Relaxed structures: Pnma SrHfO3(010) on P-4m2 AlInP2(001) [zincblende (100)]

1 cell of SrHfO3(010) on 2 of AlInP2(001), with [100] along [110]; the film is strained by −1.8% and −2.1% in the plane and +1.4% along its normal. The learned potential PET-MAD placed the film on the substrate, for up to three pairs of terminations. DFT then relaxed up to 6 Å on each side of the interface, with the rest of the substrate held and the rest of the film rigid, and the same atoms of each slab alone.

The interface (8 Al, 10 Hf, 8 In, 30 O, 16 P and 10 Sr atoms), relaxed in r2SCAN+rVV10:
82
Lattice="3.9996 3.9996 0 -3.9996 3.9996 0 0 0 56" pbc="T T F"
In -0.004 0.006 7.245
P -0.002 2.36 7.547
P -0.002 5.654 7.547
Al 1.999 2.001 8.908
Al 1.997 5.999 8.906
P -2.015 4.001 10.226
P 2.019 3.999 10.227
In 0 0 11.771
In 0 4 11.771
P 0 2 13.32
P 0 5.999 13.32
Al -2 2 14.615
Al 2 2 14.615
P -2 4 15.909
P 2 4 15.909
In 0 0 17.459
In 0 4 17.459
P 0 2 19.008
P 0 5.999 19.008
Al -2 2 20.303
Al 2 2 20.303
P -2 4 21.597
P 2 4 21.597
In 0 4.01 23.125
In 0.001 0.016 23.165
P -0.001 2.047 24.696
P 0.011 5.983 24.689
Al -2 2.016 26.016
Al 2.011 2.017 25.992
P -2.354 4.039 27.336
P 2.362 4.006 27.34
In 0.004 3.973 27.838
O -0.022 3.658 29.935
O 1.667 5.947 30.154
Hf -2.062 3.943 30.28
Hf 2.045 3.99 30.286
O -1.828 5.951 30.508
O -0.019 0.153 30.682
Sr 0.033 6.032 32.242
Sr 0.1 2.05 32.255
O -1.746 3.734 32.277
O 1.651 4.108 32.279
O -0.016 0.323 34.062
O -1.65 5.962 34.103
Hf -2.02 3.964 34.347
Hf 1.983 3.952 34.35
O -0.016 3.607 34.624
O 1.63 5.961 34.594
Sr -0.139 1.88 36.404
O 2.275 3.752 36.404
O -2.202 4.269 36.404
Sr -0.102 5.838 36.404
O -0.02 3.626 38.205
O 1.647 5.962 38.188
Hf -2.019 3.962 38.469
Hf 1.982 3.962 38.469
O -0.019 0.301 38.736
O -1.685 5.962 38.752
Sr 0.1 2.045 40.535
O -1.836 3.655 40.535
O 1.687 4.17 40.536
Sr 0.063 6.081 40.535
O -0.018 0.302 42.336
O -1.681 5.962 42.321
Hf -2.018 3.962 42.601
Hf 1.982 3.962 42.6
O -0.019 3.626 42.867
O 1.649 5.962 42.886
Sr -0.132 1.868 44.649
O 2.266 3.781 44.66
O -2.189 4.256 44.66
Sr -0.115 5.848 44.652
O -0.023 3.52 46.526
O 1.538 5.959 46.523
Hf -2.025 3.975 46.767
Hf 1.993 3.957 46.767
O -0.021 0.42 46.953
O -1.561 5.959 46.958
Sr 0.035 2.145 48.688
Sr 0.166 6.009 48.691
O -1.908 3.672 48.797
O 1.691 4.076 48.797

The strained slab of Pnma SrHfO3(010) alone (10 Hf, 30 O and 10 Sr atoms), relaxed in r2SCAN+rVV10:
50
Lattice="3.9996 3.9996 0 -3.9996 3.9996 0 0 0 32" pbc="T T F"
O -0.01 3.723 6.626
O 1.72 5.994 6.582
Hf -1.96 3.957 6.922
Hf 1.957 4.05 6.921
O -0.017 0.152 7.128
O -1.854 5.987 7.114
Sr 0.115 2.034 8.787
Sr 0.025 6.113 8.778
O -1.798 3.689 8.88
O 1.7 4.223 8.88
O -1.66 5.993 10.647
O -0.012 0.348 10.667
Hf -2.018 3.991 10.953
Hf 1.986 3.988 10.953
O -0.012 3.651 11.218
O 1.648 5.993 11.234
Sr -0.135 1.912 13.001
O 2.28 3.785 13.001
O -2.198 4.302 13.001
Sr -0.098 5.87 13.001
O -0.016 3.659 14.801
O 1.651 5.995 14.785
Hf -2.015 3.995 15.066
Hf 1.986 3.995 15.066
O -0.015 0.333 15.332
O -1.681 5.995 15.349
Sr 0.104 2.077 17.132
O -1.832 3.688 17.132
O 1.691 4.203 17.133
Sr 0.067 6.113 17.132
O -0.014 0.335 18.933
O -1.677 5.994 18.918
Hf -2.014 3.995 19.197
Hf 1.986 3.995 19.197
O -0.015 3.658 19.464
O 1.653 5.995 19.483
Sr -0.128 1.901 21.246
Sr -0.111 5.88 21.249
O 2.27 3.813 21.256
O -2.185 4.288 21.256
O -0.019 3.553 23.123
O 1.542 5.992 23.12
Hf -2.021 4.007 23.364
Hf 1.998 3.989 23.364
O -0.017 0.453 23.55
O -1.557 5.992 23.555
Sr 0.039 2.177 25.285
Sr 0.17 6.042 25.288
O -1.904 3.705 25.394
O 1.696 4.109 25.394

The interface (8 Al, 10 Hf, 8 In, 30 O, 16 P and 10 Sr atoms), relaxed in r2SCAN+rVV10:
82
Lattice="3.9996 3.9996 0 -3.9996 3.9996 0 0 0 56" pbc="T T F"
In -0.004 0.006 7.151
P -0.002 2.36 7.453
P -0.002 5.654 7.453
Al 1.999 2.001 8.814
Al 1.997 5.999 8.812
P -2.015 4.001 10.131
P 2.019 3.999 10.133
In 0 0 11.676
In 0 4 11.676
P 0 2 13.226
P 0 5.999 13.226
Al -2 2 14.52
Al 2 2 14.52
P -2 4 15.815
P 2 4 15.815
In 0 0 17.364
In 0 4 17.364
P 0 2 18.914
P 0 5.999 18.914
Al -2 2 20.208
Al 2 2 20.208
P -2 4 21.503
P 2 4 21.503
In -0.001 4.005 23.038
In 0.001 0.04 23.062
P -0.004 2.045 24.626
P 0.006 6.007 24.567
Al -1.961 6.012 25.886
Al 1.962 6.019 25.906
P -2.322 4.05 27.236
P 2.318 4.023 27.258
In -0.005 3.791 27.909
O -0.138 3.391 30.026
Sr -1.877 5.434 30.162
Sr 2.136 5.414 30.17
O 0.157 6.811 30.189
O 0.42 1.259 31.895
O 2.026 3.683 31.943
Hf 0.036 7.242 32.128
Hf 0.047 3.264 32.188
O -1.953 2.855 32.384
O -0.391 5.234 32.456
O 0.319 3.041 34.229
Sr 1.928 5.16 34.242
Sr -2.065 5.118 34.258
O -0.14 7.543 34.251
O -1.963 2.905 36.039
O -0.297 5.241 36.023
Hf 0.038 3.241 36.303
Hf 0.037 7.241 36.304
O 0.371 1.242 36.586
O 2.037 3.58 36.57
O -0.257 3.449 38.37
Sr 2.156 5.324 38.37
Sr -1.88 5.36 38.369
O 0.22 6.934 38.37
O 0.375 1.241 40.155
O 2.038 3.581 40.17
Hf 0.038 3.242 40.435
Hf 0.038 7.241 40.435
O -1.962 2.905 40.701
O -0.294 5.242 40.72
O 0.332 3.032 42.501
Sr -2.046 5.117 42.501
Sr 1.917 5.159 42.501
O -0.146 7.548 42.502
O -1.963 2.905 44.302
O -0.297 5.241 44.286
Hf 0.037 3.235 44.556
Hf 0.03 7.241 44.557
O 0.398 1.243 44.85
O 2.038 3.606 44.834
O -0.247 3.453 46.625
O 0.238 6.943 46.625
Sr 2.161 5.284 46.727
Sr -1.92 5.362 46.731
O 0.224 1.232 48.401
O 2.031 3.423 48.397
Hf 0.005 3.294 48.589
Hf 0.089 7.205 48.589
O -1.961 2.934 48.866
O -0.266 5.239 48.889

The strained slab of Pnma SrHfO3(010) alone (10 Hf, 30 O and 10 Sr atoms), relaxed in r2SCAN+rVV10:
50
Lattice="3.9996 3.9996 0 -3.9996 3.9996 0 0 0 32" pbc="T T F"
O -0.233 3.424 6.607
O 0.15 7.041 6.607
Sr -1.784 5.352 6.726
Sr 2.081 5.488 6.728
O 0.501 1.309 8.458
O 2.036 3.774 8.462
Hf 0.052 3.303 8.642
Hf 0.03 7.325 8.642
O -1.965 2.874 8.872
O -0.4 5.308 8.874
O 0.31 3.125 10.739
O -0.141 7.591 10.739
Sr -2.056 5.195 10.755
Sr 1.922 5.219 10.758
O -1.965 2.973 12.541
O -0.298 5.309 12.525
Hf 0.037 3.309 12.806
Hf 0.035 7.309 12.806
O 0.37 1.309 13.088
O 2.035 3.647 13.072
O -0.258 3.517 14.872
Sr -1.882 5.428 14.872
Sr 2.155 5.392 14.872
O 0.218 7.002 14.872
O 0.373 1.309 16.658
O 2.037 3.649 16.672
Hf 0.037 3.309 16.937
Hf 0.036 7.309 16.937
O -1.964 2.973 17.204
O -0.296 5.309 17.223
O 0.33 3.1 19.004
Sr -2.047 5.185 19.003
Sr 1.916 5.226 19.004
O -0.148 7.616 19.004
O -1.965 2.973 20.804
O -0.298 5.309 20.788
Hf 0.036 3.302 21.058
Hf 0.029 7.309 21.059
O 2.036 3.674 21.337
O 0.397 1.31 21.352
O -0.248 3.521 23.128
O 0.237 7.011 23.127
Sr -1.922 5.429 23.234
Sr 2.16 5.352 23.229
O 0.223 1.299 24.904
O 2.029 3.49 24.899
Hf 0.004 3.362 25.092
Hf 0.087 7.273 25.092
O -1.963 3.002 25.368
O -0.267 5.307 25.391
